Relaxed structures: In0.125Al0.5Ga0.375Sb/InAs on InAs(001)

Each layer is strained to the substrate's lattice, and an alloy is one quasirandom cell.

A superlattice of the two layers (Al14As24Ga7In27Sb24), relaxed in r2SCAN:
96
Lattice="8.6069 0 0 0 8.6069 0 0 0 37.1133" pbc="T T T"
Al 4.307 0.004 0.816
In 8.605 0.001 0.82
Al 4.306 4.301 0.814
Al 8.604 4.3 0.759
Sb 2.126 4.305 2.34
Sb 6.482 4.3 2.35
Sb 6.373 0.007 2.467
Sb 2.237 8.606 2.459
Al 2.142 2.187 3.941
Ga 6.475 2.187 3.944
Al 2.138 6.42 3.947
Al 6.469 6.422 3.952
Sb 4.315 2.246 5.444
Sb 8.602 2.154 5.527
Sb 4.303 6.357 5.458
Sb 0.001 6.455 5.54
In 4.306 0.005 7.078
Ga 8.602 0.005 7.09
Al 4.309 4.297 7.084
Ga 8.604 4.3 7.087
Sb 2.156 4.297 8.624
Sb 6.455 4.303 8.635
Sb 2.066 0.009 8.718
Sb 6.539 0 8.726
Ga 2.148 2.182 10.208
Ga 6.462 2.18 10.211
Al 2.152 6.427 10.215
Ga 6.466 6.426 10.213
Sb 0.002 2.248 11.731
Sb 8.603 6.354 11.742
Sb 4.305 2.154 11.758
Sb 4.319 6.455 11.773
Al 4.311 0.007 13.337
Al 4.309 4.299 13.339
In 8.603 0.003 13.356
Al 8.601 4.297 13.384
Sb 2.163 4.304 14.915
Sb 6.443 4.296 14.931
Sb 6.368 0.009 15.001
Sb 2.244 8.605 14.987
Al 2.169 2.17 16.502
Ga 6.435 2.171 16.515
Al 2.169 6.437 16.508
Al 6.436 6.438 16.514
Sb 8.601 2.154 18.017
Sb 0 6.453 18.024
Sb 4.305 2.173 18.06
Sb 4.302 6.434 18.066
In 4.303 0.002 19.794
In 8.603 0.003 19.788
In 4.304 4.301 19.837
In 8.604 4.301 19.791
As 2.148 0.002 21.317
As 6.455 0 21.32
As 2.139 4.302 21.333
As 6.466 4.303 21.336
In 2.147 6.459 22.85
In 2.147 2.148 22.853
In 6.456 2.148 22.853
In 6.456 6.459 22.853
As 8.605 2.149 24.377
As 4.302 2.151 24.373
As 4.301 6.456 24.372
As 8.606 6.457 24.376
In 4.302 0 25.898
In 8.606 0 25.898
In 4.302 4.304 25.898
In 8.606 4.304 25.897
As 2.148 0 27.418
As 6.455 0 27.418
As 2.149 4.303 27.421
As 6.455 4.303 27.421
In 2.147 2.149 28.942
In 6.458 2.149 28.942
In 2.147 6.458 28.942
In 6.457 6.458 28.942
As -0.001 2.149 30.473
As 4.302 2.143 30.455
As 4.302 6.464 30.454
As 8.606 6.458 30.472
In 0 0 32.004
In 4.302 0 31.989
In 0 4.304 31.992
In 4.302 4.304 31.955
As 6.448 -0.001 33.523
As 2.173 4.305 33.491
As 6.433 4.304 33.489
As 2.158 8.605 33.526
In 2.177 2.167 35.026
In 6.43 2.166 35.025
In 2.179 6.44 35.032
In 6.43 6.44 35.027
As 0 2.24 36.508
As 8.605 6.364 36.513
As 4.304 2.152 36.618
As 4.308 6.456 36.624
